Relaxed surfaces of ZnSiN2 (P-4m2)

Miller indices refer to the conventional cell with roughly a = 3.0 Å, c = 4.6 Å. A slab's termination, or an adsorbate's site, needn't be the most stable one. Unless it was free, the lattice is the bulk crystal's, which may come from another functional.

A (112) slab (14 N, 7 Si and 7 Zn atoms), relaxed in r2SCAN:
28
Lattice="4.2203 0 0 0 6.2227 0 0 0 23.5119" pbc="T T F"
N 3.402 1.742 6.938
Zn 4.07 3.458 7.158
N 3.112 5.127 7.242
Si 4.028 0.313 7.408
N 1.112 0.242 8.536
Zn 2.137 1.97 8.516
Si 2.112 5.026 8.658
N 1.065 3.64 8.778
N 3.186 5.022 10.078
Zn 0.001 0.514 10.24
Si 0.012 3.602 10.204
N 3.166 2.205 10.325
N 1.072 3.588 11.617
Si 2.129 2.178 11.756
Zn 2.126 5.29 11.756
N 1.072 0.769 11.895
N 3.166 2.152 13.187
Si 0.012 0.754 13.308
Zn 0.001 3.843 13.271
N 3.186 5.557 13.434
N 1.065 0.716 14.734
Si 2.112 5.553 14.853
Zn 2.137 2.387 14.995
N 1.112 4.114 14.976
Si 4.028 4.043 16.104
N 3.112 5.452 16.27
Zn 4.07 0.898 16.354
N 3.402 2.614 16.574

A (100) slab (20 N, 10 Si and 10 Zn atoms), relaxed in r2SCAN:
40
Lattice="2.9842 0 0 0 9.1455 0 0 0 28.8612" pbc="T T F"
N 0 2.991 6.679
Si 1.492 2.473 7.207
Zn 0 4.707 8.306
N 1.492 1.32 8.484
N 1.492 5.802 8.53
Zn 0 0.054 8.647
N 0 3.205 9.903
Si 1.492 6.765 9.875
N 0 7.784 9.889
Si 1.492 2.311 10.017
Zn 0 4.607 11.386
Zn 0 9.11 11.445
N 1.492 1.326 11.46
N 1.492 5.94 11.468
Si 1.492 2.299 12.942
N 0 3.246 12.908
Si 1.492 6.875 12.939
N 0 7.829 12.95
N 1.492 1.36 14.429
Zn 0 4.589 14.408
N 1.492 5.933 14.433
Zn 0 0.016 14.454
Si 1.492 2.302 15.923
N 0 3.256 15.912
Si 1.492 6.872 15.919
N 0 7.819 15.953
N 1.492 1.368 17.393
Zn 0 4.537 17.416
N 1.492 5.899 17.401
Zn 0 0.034 17.475
Si 1.492 6.884 18.844
Si 1.492 2.192 18.986
N 0 3.211 18.972
N 0 7.778 18.958
Zn 0 4.627 20.214
N 1.492 1.229 20.332
N 1.492 5.893 20.377
Zn 0 0.134 20.555
Si 1.492 7.046 21.654
N 0 7.564 22.183

A (001) slab (12 N, 6 Si and 6 Zn atoms), relaxed in r2SCAN:
24
Lattice="4.2203 0 0 0 4.2203 0 0 0 27.6583" pbc="T T F"
Zn 0 0 7.382
N 1.117 1.117 8.305
N 3.103 3.103 8.305
Si 2.11 0 9.247
Si 0 2.11 9.247
N 3.166 1.055 10.204
N 1.055 3.166 10.204
Zn 0 0 11.544
Zn 2.11 2.11 11.544
N 1.055 1.055 12.883
N 3.165 3.165 12.883
Si 2.11 0 13.829
Si 0 2.11 13.829
N 3.165 1.055 14.775
N 1.055 3.165 14.775
Zn 0 0 16.115
Zn 2.11 2.11 16.114
N 1.056 1.056 17.455
N 3.165 3.165 17.455
Si 2.11 0 18.411
Si 0 2.11 18.411
N 3.227 0.993 19.353
N 0.993 3.227 19.353
Zn 2.11 2.11 20.276

A (113) slab (36 N, 18 Si and 18 Zn atoms), relaxed in r2SCAN with the first 26 atoms held:
72
Lattice="8.0894 0 0 -2.2018 8.1484 0 0 0 25.0605" pbc="T T F"
Zn 2.585 0.698 10.677
Zn 1.484 4.773 10.677
N 3.893 2.145 11.146
N 2.792 6.219 11.146
Si 5.529 1.494 11.295
Si 4.428 5.568 11.295
N 6.614 2.88 11.444
N 5.513 6.954 11.444
Zn 0.383 2.289 11.912
Zn -0.718 6.364 11.912
N 1.691 3.736 12.381
N 0.59 7.81 12.381
Si 3.327 3.085 12.53
Si 2.226 7.159 12.53
N 5.513 0.397 12.679
N 4.412 4.471 12.679
Zn 6.271 3.88 13.148
Zn 5.17 7.954 13.148
N 0.59 1.252 13.617
N -0.51 5.327 13.617
Si 2.226 0.601 13.766
Si 1.125 4.676 13.766
N 3.311 1.988 13.915
N 2.21 6.062 13.915
Zn 5.17 1.397 14.384
Zn 4.069 5.471 14.384
Zn 0.368 0.043 7.203
N 1.353 1.592 7.386
N 0.195 5.635 7.422
N 4.143 2.027 7.704
N 3.036 6.072 7.668
Si 1.706 5.101 7.818
Si 2.89 1.012 7.897
Zn 5.867 1.796 8.305
Zn 4.722 5.652 8.292
N 7.2 3.089 8.68
N 6.054 7.067 8.678
Si 0.678 2.457 8.79
Si -0.366 6.398 8.792
N 1.838 3.758 8.942
N 0.71 7.821 8.972
Zn 2.634 7.236 9.299
Zn 3.711 3.181 9.353
N 6.093 0.541 9.899
N 5.009 4.605 9.927
Si 6.649 3.975 10.049
Si 5.513 8.07 10.086
N 0.726 1.289 10.177
N -0.377 5.369 10.229
N 5.379 6.925 14.831
N 6.476 2.841 14.884
Si 0.025 2.223 14.972
Si -1.086 6.25 15.013
N 0.018 7.62 15.134
N 1.107 3.574 15.159
Zn 2.922 2.985 15.737
Zn 1.859 7.011 15.733
N 5.396 0.354 16.095
N 4.283 4.409 16.113
Si 5.938 3.874 16.269
Si 4.843 7.811 16.267
N 0.055 1.084 16.381
N -1.111 5.206 16.383
Zn 1.904 0.517 16.747
Zn 0.696 4.78 16.789
Si 4.734 1.519 17.174
Si 3.727 5.638 17.231
N 3.132 1.752 17.379
N 2.098 5.812 17.37
N 4.761 6.863 17.633
N 5.774 2.791 17.678
Zn 7.408 1.954 17.858
